Relaxed structures from a DFT study of the fcc Cu(111) / Zr-terminated CrB-type ZrSi(010) junction

They can include metastable forms and reference structures, such as a clean host or a free molecule. Learned potentials proposed many of the starting structures, and made any amorphous part.

The stack (72 Cu, 30 Si and 30 Zr atoms), relaxed in r2SCAN under constraints:
132
Lattice="7.5613 0 0 -3.7806 11.1145 0 0 0 35" pbc="T T F"
Cu 0 1.591 6.5
Cu 2.52 1.591 6.5
Cu 5.041 1.591 6.5
Cu -1.26 3.814 6.5
Cu 1.26 3.814 6.5
Cu 3.781 3.814 6.5
Cu 0 6.037 6.5
Cu 2.52 6.037 6.5
Cu 5.041 6.037 6.5
Cu -1.26 8.26 6.5
Cu 1.26 8.26 6.5
Cu 3.781 8.26 6.5
Cu -2.52 10.482 6.5
Cu 0 10.482 6.5
Cu 2.52 10.482 6.5
Cu 1.26 0.828 8.556
Cu 3.781 0.828 8.556
Cu 6.301 0.828 8.556
Cu 0 3.051 8.556
Cu 2.52 3.051 8.556
Cu 5.041 3.051 8.556
Cu -1.26 5.274 8.556
Cu 1.26 5.274 8.556
Cu 3.781 5.274 8.556
Cu -2.52 7.497 8.556
Cu 0 7.497 8.556
Cu 2.52 7.497 8.556
Cu -1.26 9.72 8.556
Cu 1.26 9.72 8.556
Cu 3.781 9.72 8.556
Cu 0.011 0.038 10.595
Cu 5.038 0.025 10.604
Cu 1.285 2.276 10.607
Cu 3.775 2.28 10.606
Cu 6.304 2.255 10.566
Cu -0.011 4.524 10.596
Cu 2.487 4.535 10.57
Cu 5.035 4.52 10.576
Cu -1.274 6.743 10.623
Cu 1.248 6.743 10.622
Cu 3.767 6.721 10.594
Cu 2.508 8.946 10.583
Cu -2.501 8.965 10.592
Cu -0.009 8.967 10.644
Cu 2.547 0.075 10.661
Cu 3.696 3.808 12.544
Cu 5.031 1.437 12.593
Cu 0.032 1.489 12.596
Cu 1.241 3.734 12.619
Cu 6.276 3.687 12.551
Cu 3.793 8.203 12.562
Cu -0.024 6.008 12.688
Cu 2.497 5.973 12.699
Cu 4.998 5.962 12.663
Cu -1.246 8.228 12.717
Cu 1.239 8.221 12.687
Cu -2.469 10.416 12.664
Cu 2.519 10.367 12.656
Cu 2.566 1.565 12.822
Cu 0.012 10.39 12.854
Cu 4.78 2.936 14.408
Cu 6.306 0.751 14.613
Cu -0.015 2.934 14.596
Cu -1.306 5.031 14.556
Cu -2.525 7.475 14.631
Cu 2.556 7.541 14.599
Cu 3.845 9.641 14.6
Cu 1.217 0.726 14.704
Cu 1.186 5.097 14.656
Cu 3.81 0.715 14.923
Cu 3.739 5.121 14.874
Cu 0.035 7.534 14.886
Zr 2.141 2.608 16.464
Zr -1.647 9.915 16.474
Zr 1.948 9.935 16.512
Zr 5.802 2.541 16.7
Zr -1.728 6.254 16.809
Zr 2.049 6.268 16.826
Si 3.935 8.142 16.868
Si 0.187 0.681 16.989
Si 0.177 4.376 16.989
Si 3.916 0.693 17.267
Si 3.941 4.42 17.271
Si 0.148 8.093 17.268
Si 3.95 9.945 18.642
Si 0.198 2.537 18.71
Si 3.926 2.537 18.835
Si 0.154 9.962 18.811
Si 0.161 6.224 18.873
Si 3.946 6.28 18.868
Zr 2.039 0.681 19.434
Zr 5.85 0.683 19.441
Zr 2.055 4.389 19.488
Zr 5.84 4.372 19.489
Zr -1.729 8.119 19.473
Zr 2.052 8.128 19.47
Zr 0.164 2.536 21.543
Zr 3.943 9.957 21.527
Zr 3.942 2.54 21.575
Zr 0.162 6.25 21.596
Zr 3.942 6.248 21.595
Zr 0.16 9.957 21.561
Si 2.048 0.689 22.219
Si 5.837 0.69 22.219
Si 2.049 4.393 22.236
Si 5.836 4.391 22.236
Si -1.733 8.106 22.231
Si 2.055 8.106 22.229
Si 2.052 2.543 23.808
Si 5.832 2.543 23.808
Si -1.729 6.248 23.808
Si 2.052 6.248 23.808
Si -1.729 9.953 23.808
Si 2.052 9.953 23.808
Zr 0.161 0.691 24.477
Zr 3.942 0.691 24.477
Zr 0.161 4.396 24.477
Zr 3.942 4.396 24.477
Zr 0.161 8.101 24.477
Zr 3.942 8.101 24.477
Zr 2.052 2.543 26.563
Zr 5.832 2.543 26.563
Zr -1.729 6.248 26.563
Zr 2.052 6.248 26.563
Zr -1.729 9.953 26.563
Zr 2.052 9.953 26.563
Si 0.161 0.691 27.232
Si 3.942 0.691 27.232
Si 0.161 4.396 27.232
Si 3.942 4.396 27.232
Si 0.161 8.101 27.232
Si 3.942 8.101 27.232

One of the parted halves (75 Cu atoms), relaxed in r2SCAN with the first 30 atoms held:
75
Lattice="7.5613 0 0 -3.7806 11.1145 0 0 0 35" pbc="T T F"
Cu 0 1.591 6.5
Cu 2.52 1.591 6.5
Cu 5.041 1.591 6.5
Cu -1.26 3.814 6.5
Cu 1.26 3.814 6.5
Cu 3.781 3.814 6.5
Cu 0 6.037 6.5
Cu 2.52 6.037 6.5
Cu 5.041 6.037 6.5
Cu -1.26 8.26 6.5
Cu 1.26 8.26 6.5
Cu 3.781 8.26 6.5
Cu -2.52 10.482 6.5
Cu 0 10.482 6.5
Cu 2.52 10.482 6.5
Cu 1.26 0.828 8.556
Cu 3.781 0.828 8.556
Cu 6.301 0.828 8.556
Cu 0 3.051 8.556
Cu 2.52 3.051 8.556
Cu 5.041 3.051 8.556
Cu -1.26 5.274 8.556
Cu 1.26 5.274 8.556
Cu 3.781 5.274 8.556
Cu -2.52 7.497 8.556
Cu 0 7.497 8.556
Cu 2.52 7.497 8.556
Cu -1.26 9.72 8.556
Cu 1.26 9.72 8.556
Cu 3.781 9.72 8.556
Cu -0.001 0.069 10.606
Cu 2.519 0.068 10.606
Cu 5.04 0.069 10.606
Cu 1.258 2.291 10.606
Cu 3.778 2.292 10.606
Cu 6.299 2.292 10.606
Cu -0.003 4.514 10.606
Cu 2.518 4.514 10.606
Cu 5.038 4.514 10.605
Cu -1.262 6.737 10.606
Cu 1.258 6.737 10.605
Cu 3.778 6.737 10.606
Cu -2.522 8.959 10.606
Cu -0.002 8.96 10.606
Cu 2.518 8.96 10.606
Cu -0.003 1.532 12.657
Cu 2.518 1.532 12.657
Cu 5.038 1.533 12.657
Cu -1.262 3.757 12.657
Cu 1.258 3.754 12.656
Cu 3.779 3.756 12.656
Cu -0.001 5.978 12.656
Cu 2.517 5.978 12.656
Cu 5.038 5.978 12.656
Cu -1.265 8.2 12.656
Cu 1.257 8.201 12.656
Cu 3.777 8.2 12.657
Cu -2.522 10.423 12.657
Cu -0.001 10.423 12.655
Cu 2.519 10.423 12.657
Cu 1.259 0.771 14.69
Cu 3.78 0.771 14.688
Cu 6.3 0.772 14.69
Cu 0 2.995 14.69
Cu 2.52 2.995 14.689
Cu 5.04 2.995 14.689
Cu -1.261 5.218 14.691
Cu 1.261 5.217 14.689
Cu 3.781 5.219 14.689
Cu -2.52 7.439 14.691
Cu 0 7.44 14.689
Cu 2.519 7.44 14.689
Cu -1.262 9.662 14.69
Cu 1.257 9.663 14.688
Cu 3.78 9.664 14.689

One of the parted halves (30 Si and 30 Zr atoms), relaxed in r2SCAN with the first 24 atoms held:
60
Lattice="7.5613 0 0 -3.7806 11.1145 0 0 0 35" pbc="T T F"
Si 1.881 3.381 24.233
Si 5.662 3.381 24.233
Si -1.899 7.085 24.233
Si 1.881 7.085 24.233
Si -1.899 10.79 24.233
Si 1.881 10.79 24.233
Zr -0.009 1.528 24.903
Zr 3.772 1.528 24.903
Zr -0.009 5.233 24.903
Zr 3.772 5.233 24.903
Zr -0.009 8.938 24.903
Zr 3.772 8.938 24.903
Zr 1.881 3.381 26.988
Zr 5.662 3.381 26.988
Zr -1.899 7.085 26.988
Zr 1.881 7.085 26.988
Zr -1.899 10.79 26.988
Zr 1.881 10.79 26.988
Si -0.009 1.528 27.658
Si 3.772 1.528 27.658
Si -0.009 5.233 27.658
Si 3.772 5.233 27.658
Si -0.009 8.938 27.658
Si 3.772 8.938 27.658
Zr 1.882 3.38 17.185
Zr 5.663 3.38 17.185
Zr -1.899 7.085 17.184
Zr 1.882 7.085 17.185
Zr -1.899 10.79 17.184
Zr 1.882 10.79 17.185
Si -0.008 1.528 17.413
Si 3.772 1.528 17.409
Si -0.008 5.233 17.412
Si 3.772 5.233 17.413
Si -0.008 8.938 17.412
Si 3.772 8.938 17.413
Si -0.009 3.381 19.225
Si 3.772 3.38 19.225
Si -0.009 7.085 19.225
Si 3.772 7.086 19.225
Si -0.009 10.79 19.225
Si 3.772 10.79 19.225
Zr 1.882 1.528 19.881
Zr 5.662 1.528 19.881
Zr 1.882 5.233 19.881
Zr 5.662 5.233 19.881
Zr -1.899 8.938 19.881
Zr 1.882 8.938 19.881
Zr -0.009 3.381 21.991
Zr 3.772 3.381 21.99
Zr -0.009 7.085 21.991
Zr 3.772 7.085 21.991
Zr -0.009 10.79 21.991
Zr 3.772 10.79 21.991
Si 1.882 1.528 22.643
Si 5.662 1.528 22.643
Si 1.882 5.233 22.643
Si 5.662 5.233 22.643
Si -1.899 8.938 22.643
Si 1.882 8.938 22.643
